Relaxed structures from a DFT study of these cases, among others:
- the reaction Sc(CH3)2* + F* + CH4(g) → Sc(CH3)3* + HF(g) at a top Sc atom (originally bonded to 5 F) on ScF3(100) at its fivefold site
- the reaction Sc(CH3)3* → Sc vacancy + Sc(CH3)3(g) at a top Sc atom (originally bonded to 5 F) on ScF3(100) at its fivefold site
- the reaction Sc* + 3 F* → Sc vacancy + ScF3(g) at a top Sc atom (originally bonded to 5 F) on ScF3(100) at its fivefold site
- the reaction Sc* + 3 F* + 3 CH4(g) → Sc vacancy + Sc(CH3)3(g) + 3 HF(g) at a top Sc atom (originally bonded to 5 F) on ScF3(100) at its fivefold site
- the etch reaction ScF3(s) + 3 CH4(g) → Sc(CH3)3(g) + 3 HF(g) of bulk ScF3 (Pm-3m)
- the reaction Sc(CH3)2* + F* + Al(CH3)3(g) → Sc(CH3)3* + AlF(CH3)2(g) at a top Sc atom (originally bonded to 5 F) on ScF3(100) at its fivefold site
- the reaction Sc* + 3 F* + 3 Al(CH3)3(g) → Sc vacancy + Sc(CH3)3(g) + 3 AlF(CH3)2(g) at a top Sc atom (originally bonded to 5 F) on ScF3(100) at its fivefold site
- a top Sc atom (originally bonded to 5 F) carrying 2 CH3 (the surface has 2 F fewer) on ScF3(100) at its fivefold site

They can include metastable forms and reference structures, such as a clean host or a free molecule. Learned potentials proposed many of the starting structures, and made any amorphous part.

A slab (C3F87H9Sc30), relaxed in r2SCAN+rVV10 with the first 35 atoms held:
129
Lattice="12.7155 0 0 0 12.7155 0 0 0 32.5" pbc="T T F"
F 8.837 1.39 6.002
F 1.21 3.934 6.002
F 6.298 6.477 6
F 11.379 9.02 6.001
F 3.749 11.561 6.002
Sc 8.912 1.263 7.825
Sc 1.282 3.806 7.824
Sc 6.368 6.349 7.822
Sc 11.455 8.892 7.823
Sc 3.825 11.435 7.824
F 10.866 0.598 7.906
F 0.639 1.844 7.917
F 3.237 3.141 7.907
F 5.725 4.387 7.915
F 8.323 5.684 7.906
F 10.812 6.931 7.918
F 0.694 8.227 7.903
F 3.183 9.474 7.919
F 5.78 10.771 7.904
F 8.268 12.017 7.918
F 4.487 0.663 8.087
F 6.963 1.904 8.101
F 9.573 3.205 8.089
F 12.049 4.447 8.099
F 1.943 5.748 8.091
F 4.419 6.989 8.096
F 7.029 8.292 8.088
F 9.506 9.533 8.1
F 12.117 10.835 8.087
F 1.877 12.076 8.102
Sc 0.005 0.001 8.293
Sc 5.091 2.544 8.293
Sc 10.177 5.087 8.293
Sc 2.548 7.63 8.292
Sc 7.634 10.173 8.293
F 8.952 1.126 9.932
F 1.354 3.676 9.984
F 6.427 6.24 10.004
F 11.499 8.791 9.991
F 3.851 11.326 9.982
F 0.026 0.145 10.212
F 4.962 2.709 10.214
F 10.089 5.298 10.194
F 2.501 7.741 10.214
F 7.57 10.306 10.2
F 9.641 3.198 11.789
F 6.982 1.965 11.903
Sc 1.29 3.78 11.936
F 12.19 10.781 11.901
Sc 3.813 11.426 11.933
F 4.499 0.609 12.025
Sc 8.912 1.3 11.97
F 12.123 4.529 11.99
F 2.008 5.671 12.013
Sc 6.384 6.35 11.956
F 7.076 8.252 12.017
Sc 11.464 8.894 11.963
F 10.797 0.532 12.121
F 4.494 7.045 12.059
F 10.736 7.015 12.145
F 9.549 9.59 12.058
F 5.701 10.723 12.137
F 1.936 12.12 12.135
F 0.59 1.909 12.232
Sc 10.194 5.066 12.218
F 0.62 8.158 12.21
F 3.126 9.539 12.218
Sc 7.642 10.191 12.201
F 8.198 12.095 12.223
Sc 5.111 2.526 12.277
F 3.167 3.109 12.276
F 5.682 4.482 12.287
F 8.257 5.66 12.258
Sc 2.552 7.598 12.273
Sc 12.7 12.689 12.279
F 1.14 3.912 14.007
F 11.479 9.248 13.989
F 3.908 11.488 14.014
F 6.396 6.586 14.063
C 8.91 1.637 14.212
F 5.269 2.357 14.243
F 10.155 4.622 14.175
F 2.604 7.446 14.23
F 7.562 10.095 14.218
F 12.632 12.561 14.254
H 9.967 1.729 14.47
H 8.343 2.538 14.453
H 8.446 0.739 14.634
F 11.022 6.898 14.799
F 3.172 3.043 15.912
Sc 1.301 3.693 15.903
Sc 11.403 8.62 15.866
Sc 3.797 11.35 15.915
Sc 10.386 5.418 16.025
Sc 6.393 6.278 15.955
F 8.381 5.906 16.065
F 0.589 8.08 16.118
F 9.431 9.125 16.067
F 3.163 9.48 16.106
F 1.945 11.972 16.125
H 8.928 12.018 16.127
F 0.646 1.852 16.206
F 5.856 4.414 16.157
F 4.531 6.881 16.208
Sc 7.568 9.889 16.172
F 4.56 0.434 16.327
F 12.202 4.54 16.272
F 2.009 5.512 16.332
F 5.643 10.56 16.255
F 11.912 10.562 16.326
Sc 5.119 2.444 16.375
Sc 2.548 7.506 16.361
Sc 12.656 12.536 16.398
F 10.853 0.75 16.477
F 7.076 1.978 16.618
F 9.703 3.635 16.742
F 6.913 8.061 16.771
Sc 9.087 1.696 16.87
C 8.331 11.765 17.014
F 10.836 7.038 17.178
H 7.475 12.429 17.153
H 8.969 11.728 17.896
F 4.736 2.685 18.152
F 2.594 7.654 18.188
F 0.187 12.507 18.212
C 9.098 1.644 19.034
H 9.966 1.087 19.407
H 9.161 2.659 19.443
H 8.197 1.181 19.451

A slab (C3F87H9Sc30), relaxed in r2SCAN+rVV10 with the first 35 atoms held:
129
Lattice="12.7155 0 0 0 12.7155 0 0 0 32.5" pbc="T T F"
F 8.837 1.39 6.002
F 1.21 3.934 6.002
F 6.298 6.477 6
F 11.379 9.02 6.001
F 3.749 11.561 6.002
Sc 8.912 1.263 7.825
Sc 1.282 3.806 7.824
Sc 6.368 6.349 7.822
Sc 11.455 8.892 7.823
Sc 3.825 11.435 7.824
F 10.866 0.598 7.906
F 0.639 1.844 7.917
F 3.237 3.141 7.907
F 5.725 4.387 7.915
F 8.323 5.684 7.906
F 10.812 6.931 7.918
F 0.694 8.227 7.903
F 3.183 9.474 7.919
F 5.78 10.771 7.904
F 8.268 12.017 7.918
F 4.487 0.663 8.087
F 6.963 1.904 8.101
F 9.573 3.205 8.089
F 12.049 4.447 8.099
F 1.943 5.748 8.091
F 4.419 6.989 8.096
F 7.029 8.292 8.088
F 9.506 9.533 8.1
F 12.117 10.835 8.087
F 1.877 12.076 8.102
Sc 0.005 0.001 8.293
Sc 5.091 2.544 8.293
Sc 10.177 5.087 8.293
Sc 2.548 7.63 8.292
Sc 7.634 10.173 8.293
F 8.948 1.118 9.928
F 1.356 3.683 9.985
F 6.427 6.242 10.006
F 11.501 8.798 9.992
F 3.853 11.332 9.983
F 0.039 0.149 10.211
F 4.964 2.711 10.216
F 10.085 5.284 10.197
F 2.5 7.747 10.214
F 7.558 10.285 10.2
F 9.621 3.204 11.833
F 6.99 1.995 11.907
Sc 1.292 3.791 11.937
F 12.176 10.797 11.902
Sc 3.814 11.436 11.933
F 4.504 0.619 12.026
Sc 8.911 1.297 11.965
F 12.118 4.525 11.988
F 1.999 5.684 12.014
Sc 6.382 6.356 11.958
F 7.068 8.257 12.026
Sc 11.464 8.906 11.965
F 10.814 0.576 12.093
F 4.491 7.05 12.058
F 10.751 7.019 12.141
F 9.545 9.586 12.06
F 5.7 10.73 12.144
F 1.937 12.123 12.138
F 0.611 1.916 12.235
Sc 10.193 5.077 12.223
F 0.623 8.178 12.213
F 3.131 9.548 12.216
Sc 7.639 10.192 12.201
F 8.199 12.089 12.176
Sc 5.113 2.536 12.281
F 3.172 3.126 12.281
F 5.68 4.491 12.29
F 8.26 5.678 12.259
Sc 2.552 7.61 12.274
Sc 12.704 12.702 12.279
F 1.132 3.931 14.008
F 11.478 9.263 13.991
F 3.905 11.506 14.013
F 6.391 6.591 14.066
C 8.864 1.423 14.224
F 5.274 2.364 14.25
F 10.153 4.637 14.184
F 2.604 7.464 14.231
F 7.571 10.109 14.221
F 12.617 12.573 14.254
H 9.566 0.648 14.534
H 7.836 1.227 14.531
H 9.199 2.429 14.489
F 10.97 6.926 14.805
F 3.164 3.064 15.904
Sc 1.294 3.716 15.903
Sc 11.394 8.642 15.869
Sc 3.791 11.375 15.913
Sc 10.372 5.435 16.038
Sc 6.382 6.303 15.96
H 8.333 12.282 16.036
F 8.368 5.921 16.088
F 0.577 8.09 16.107
F 9.431 9.175 16.091
F 3.15 9.507 16.11
F 1.942 12.004 16.116
F 0.639 1.875 16.209
F 5.826 4.445 16.168
F 4.525 6.917 16.214
Sc 7.562 9.922 16.178
F 5.637 10.583 16.243
F 4.558 0.457 16.328
F 12.194 4.566 16.276
F 2.005 5.533 16.332
F 11.913 10.582 16.325
Sc 5.108 2.469 16.384
Sc 2.539 7.53 16.361
Sc 12.652 12.56 16.398
F 10.849 0.767 16.495
F 7.069 2.036 16.658
F 9.686 3.635 16.724
F 6.908 8.091 16.765
Sc 9.071 1.689 16.892
C 8.243 11.827 17.036
F 10.833 7.056 17.185
H 9.208 11.773 17.541
H 7.484 12.329 17.636
F 4.702 2.699 18.157
F 2.575 7.677 18.187
F 0.191 12.518 18.211
C 9.151 1.632 19.055
H 9.933 0.948 19.404
H 9.388 2.627 19.449
H 8.204 1.319 19.507

A slab (C3F87H9Sc30), relaxed in r2SCAN+rVV10 with the first 35 atoms held:
129
Lattice="12.7155 0 0 0 12.7155 0 0 0 32.5" pbc="T T F"
F 8.837 1.39 6.002
F 1.21 3.934 6.002
F 6.298 6.477 6
F 11.379 9.02 6.001
F 3.749 11.561 6.002
Sc 8.912 1.263 7.825
Sc 1.282 3.806 7.824
Sc 6.368 6.349 7.822
Sc 11.455 8.892 7.823
Sc 3.825 11.435 7.824
F 10.866 0.598 7.906
F 0.639 1.844 7.917
F 3.237 3.141 7.907
F 5.725 4.387 7.915
F 8.323 5.684 7.906
F 10.812 6.931 7.918
F 0.694 8.227 7.903
F 3.183 9.474 7.919
F 5.78 10.771 7.904
F 8.268 12.017 7.918
F 4.487 0.663 8.087
F 6.963 1.904 8.101
F 9.573 3.205 8.089
F 12.049 4.447 8.099
F 1.943 5.748 8.091
F 4.419 6.989 8.096
F 7.029 8.292 8.088
F 9.506 9.533 8.1
F 12.117 10.835 8.087
F 1.877 12.076 8.102
Sc 0.005 0.001 8.293
Sc 5.091 2.544 8.293
Sc 10.177 5.087 8.293
Sc 2.548 7.63 8.292
Sc 7.634 10.173 8.293
F 8.971 1.136 9.932
F 1.373 3.67 9.967
F 6.451 6.215 9.967
F 11.505 8.774 10.009
F 3.857 11.316 9.978
F 12.689 0.076 10.223
F 4.936 2.704 10.207
F 10.091 5.412 10.181
F 2.469 7.771 10.209
F 7.599 10.284 10.217
F 9.59 3.211 11.708
F 6.947 1.863 11.867
Sc 1.297 3.786 11.913
F 12.092 4.45 11.911
Sc 6.376 6.338 11.911
Sc 3.817 11.425 11.93
F 4.421 0.632 12.006
Sc 8.902 1.279 11.971
F 1.94 5.701 11.978
F 4.462 6.982 11.974
F 7.024 8.242 11.985
Sc 11.452 8.863 11.964
F 9.545 9.505 12.081
F 12.099 10.768 12.111
F 1.901 12.045 12.077
F 10.818 0.595 12.175
F 0.652 1.896 12.208
F 5.737 4.442 12.204
Sc 10.181 5.039 12.155
F 0.637 8.222 12.224
F 3.184 9.52 12.228
F 5.718 10.783 12.16
Sc 5.109 2.517 12.264
F 3.179 3.169 12.291
F 8.271 5.685 12.255
F 10.821 6.959 12.277
Sc 2.559 7.603 12.265
Sc 7.636 10.163 12.286
F 8.276 12.059 12.271
Sc 12.707 12.696 12.299
F 1.095 4.006 13.967
F 6.266 6.488 13.978
F 3.838 11.554 14.001
F 11.4 8.904 14.069
C 8.831 1.787 14.171
F 5.281 2.387 14.226
F 10.278 4.84 14.169
F 2.615 7.445 14.226
F 7.582 9.961 14.244
F 0.02 12.668 14.275
H 8.262 2.688 14.405
H 8.298 0.894 14.512
H 9.858 1.833 14.541
F 3.174 3.17 15.808
Sc 1.327 3.836 15.859
Sc 6.362 6.319 15.876
Sc 3.814 11.43 15.911
F 8.351 5.889 15.986
Sc 11.479 8.96 15.983
F 5.949 4.406 16.127
Sc 10.284 5.263 16.098
F 0.611 8.224 16.096
F 3.207 9.537 16.061
F 0.607 2.026 16.194
F 12.196 4.615 16.223
F 9.578 9.448 16.209
F 5.656 10.769 16.248
F 1.952 12.031 16.219
F 8.255 11.967 16.15
F 4.41 0.565 16.302
F 4.504 6.862 16.27
F 6.928 8.138 16.347
Sc 0.015 0.037 16.429
F 10.783 0.577 16.361
Sc 5.092 2.503 16.358
F 1.971 5.634 16.355
Sc 2.572 7.608 16.363
Sc 7.603 10.085 16.398
F 12.103 10.764 16.376
F 10.884 7.112 16.606
F 6.938 1.756 16.661
H 8.663 3.37 16.731
Sc 8.841 1.034 16.839
H 10.405 2.808 16.965
C 9.62 3.521 17.242
F 4.641 2.86 18.101
F 2.51 7.786 18.184
F 7.667 10.086 18.231
F 0.167 0.125 18.25
H 9.483 3.54 18.322
C 8.925 0.68 18.957
H 8.625 12.361 19.166
H 9.937 0.819 19.353
H 8.247 1.337 19.514

A slab (C3F87H9Sc30), relaxed in r2SCAN+rVV10 with the first 35 atoms held:
129
Lattice="12.7155 0 0 0 12.7155 0 0 0 32.5" pbc="T T F"
F 8.837 1.39 6.002
F 1.21 3.934 6.002
F 6.298 6.477 6
F 11.379 9.02 6.001
F 3.749 11.561 6.002
Sc 8.912 1.263 7.825
Sc 1.282 3.806 7.824
Sc 6.368 6.349 7.822
Sc 11.455 8.892 7.823
Sc 3.825 11.435 7.824
F 10.866 0.598 7.906
F 0.639 1.844 7.917
F 3.237 3.141 7.907
F 5.725 4.387 7.915
F 8.323 5.684 7.906
F 10.812 6.931 7.918
F 0.694 8.227 7.903
F 3.183 9.474 7.919
F 5.78 10.771 7.904
F 8.268 12.017 7.918
F 4.487 0.663 8.087
F 6.963 1.904 8.101
F 9.573 3.205 8.089
F 12.049 4.447 8.099
F 1.943 5.748 8.091
F 4.419 6.989 8.096
F 7.029 8.292 8.088
F 9.506 9.533 8.1
F 12.117 10.835 8.087
F 1.877 12.076 8.102
Sc 0.005 0.001 8.293
Sc 5.091 2.544 8.293
Sc 10.177 5.087 8.293
Sc 2.548 7.63 8.292
Sc 7.634 10.173 8.293
F 8.973 1.137 9.931
F 1.373 3.671 9.968
F 6.451 6.217 9.967
F 11.505 8.775 10.009
F 3.857 11.317 9.978
F 12.689 0.076 10.223
F 4.936 2.703 10.207
F 10.092 5.409 10.182
F 2.47 7.771 10.209
F 7.599 10.282 10.217
F 9.592 3.211 11.714
F 6.947 1.864 11.862
Sc 1.298 3.787 11.913
F 12.092 4.45 11.914
Sc 6.376 6.338 11.912
Sc 3.817 11.425 11.93
F 4.421 0.632 12.008
Sc 8.902 1.277 11.97
F 1.94 5.702 11.978
F 4.462 6.981 11.976
F 7.023 8.242 11.989
Sc 11.452 8.864 11.964
F 9.545 9.504 12.082
F 12.099 10.769 12.113
F 1.901 12.045 12.077
F 10.818 0.596 12.175
F 0.653 1.897 12.208
F 5.738 4.442 12.203
Sc 10.182 5.04 12.157
F 0.638 8.223 12.224
F 3.185 9.52 12.228
F 5.718 10.783 12.16
Sc 5.11 2.517 12.264
F 3.18 3.17 12.291
F 8.272 5.686 12.254
F 10.823 6.96 12.275
Sc 2.56 7.604 12.266
Sc 7.636 10.163 12.286
F 8.276 12.058 12.266
Sc 12.708 12.697 12.299
F 1.097 4.007 13.968
F 6.267 6.483 13.979
F 3.838 11.555 14.001
F 11.4 8.903 14.069
C 8.823 1.783 14.169
F 5.285 2.389 14.226
F 10.276 4.847 14.172
F 2.614 7.446 14.226
F 7.583 9.967 14.245
F 0.021 12.671 14.275
H 8.242 2.68 14.391
H 8.3 0.886 14.512
H 9.849 1.845 14.539
F 3.178 3.178 15.807
Sc 1.33 3.839 15.86
Sc 6.363 6.321 15.878
Sc 3.814 11.433 15.912
F 8.353 5.896 15.993
Sc 11.479 8.963 15.983
F 5.952 4.407 16.13
Sc 10.286 5.267 16.102
F 0.612 8.23 16.096
F 3.211 9.539 16.059
F 0.614 2.027 16.196
F 12.195 4.613 16.224
F 9.577 9.446 16.207
F 1.952 12.031 16.221
F 8.26 11.97 16.156
F 4.406 0.569 16.298
F 4.504 6.861 16.272
F 6.923 8.143 16.342
F 5.657 10.776 16.25
Sc 0.015 0.041 16.429
F 10.785 0.59 16.361
Sc 5.095 2.505 16.359
F 1.968 5.638 16.358
Sc 2.573 7.611 16.364
Sc 7.604 10.088 16.399
F 12.098 10.769 16.375
H 8.705 3.354 16.622
F 10.889 7.115 16.611
F 6.938 1.753 16.667
Sc 8.843 1.039 16.845
H 10.418 2.816 17.045
C 9.602 3.523 17.231
F 4.641 2.855 18.102
F 2.509 7.794 18.184
F 7.668 10.082 18.232
F 0.166 0.129 18.251
H 9.35 3.561 18.289
C 8.937 0.675 18.961
H 8.657 12.35 19.165
H 9.947 0.832 19.355
H 8.248 1.316 19.523
